Relaxed surfaces of ZrNb5C5 (C2/m)

Miller indices refer to the conventional cell with roughly a = 10.0 Å, b = 4.5 Å, c = 6.3 Å, beta = 108.6°. A slab's termination, or an adsorbate's site, needn't be the most stable one. Unless it was free, the lattice is the bulk crystal's, which may come from another functional.

A (010) slab (25 C, 25 Nb and 5 Zr atoms), relaxed in PBEsol:
55
Lattice="6.3 0 0 3.182 9.447 0 0 0 23.9924" pbc="T T F"
C 4.703 1.663 7.429
C 1.591 4.723 7.375
C 4.779 7.784 7.429
Zr 0 0 7.516
C 1.614 1.623 7.492
C 7.868 7.824 7.492
Nb 6.381 3.085 7.649
Nb 3.101 6.362 7.649
Nb 3.15 0 7.682
Nb 3.103 3.073 7.667
Nb 6.379 6.374 7.667
C 0 0 9.709
Nb 4.741 4.723 9.729
Nb 1.568 1.585 9.769
Nb 4.76 1.602 9.794
C 3.191 3.128 9.759
C 6.294 3.1 9.76
Zr 1.591 4.723 9.792
C 3.188 6.347 9.76
C 6.29 6.319 9.759
Nb 4.722 7.845 9.794
Nb 7.914 7.862 9.769
Zr 0 0 11.996
Nb 3.15 0 11.996
C 1.609 1.607 11.996
C 4.696 1.59 11.996
Nb 3.128 3.087 11.996
Nb 6.334 3.107 11.996
C 1.591 4.723 11.996
Nb 3.148 6.339 11.996
Nb 6.354 6.36 11.996
C 7.873 7.84 11.996
C 4.786 7.856 11.996
Nb 1.568 1.585 14.223
Nb 4.76 1.602 14.198
C 3.191 3.128 14.233
C 6.294 3.1 14.232
Zr 1.591 4.723 14.2
C 3.188 6.347 14.232
C 6.29 6.319 14.233
Nb 4.722 7.845 14.198
Nb 7.914 7.862 14.223
C 0 0 14.283
Nb 4.741 4.723 14.263
Nb 3.15 0 16.311
Nb 3.103 3.073 16.326
Nb 6.381 3.085 16.343
Nb 3.101 6.362 16.343
Nb 6.379 6.374 16.326
Zr 0 0 16.476
C 1.614 1.623 16.5
C 7.868 7.824 16.5
C 4.703 1.663 16.564
C 1.591 4.723 16.617
C 4.779 7.784 16.564

A (20-1) slab (15 C, 15 Nb and 3 Zr atoms), relaxed in PBEsol with the first 11 atoms held:
33
Lattice="4.4962 0 0 2.2481 6.6698 0 0 0 26.2714" pbc="T T F"
Zr 0 0 12.035
C 2.248 0 12.035
Nb 2.248 2.25 11.962
C 2.248 4.411 12.019
C 4.496 2.258 12.052
Nb 4.496 4.42 12.109
C 4.496 4.455 14.222
Nb 4.496 2.224 14.266
Nb 2.248 4.496 14.256
Nb 4.496 6.621 14.276
C 2.248 6.663 14.31
C 4.496 2.237 7.525
C 4.496 6.612 7.541
Zr 2.248 2.235 7.591
C 2.248 4.493 7.567
Nb 2.248 6.628 7.704
Nb 4.496 4.459 7.774
C 4.496 0.007 9.768
Nb 2.248 0.052 9.832
C 2.248 2.219 9.819
Nb 4.496 2.199 9.829
Nb 2.248 4.437 9.823
Nb 4.496 0.016 16.416
Zr 4.496 4.437 16.448
C 2.248 0.03 16.53
Nb 2.248 2.214 16.525
C 4.496 2.193 16.502
C 2.248 4.443 16.53
Nb 2.248 0.002 18.577
Nb 4.496 2.306 18.594
Nb 2.248 4.342 18.605
C 2.248 2.199 18.763
C 4.496 4.463 18.83
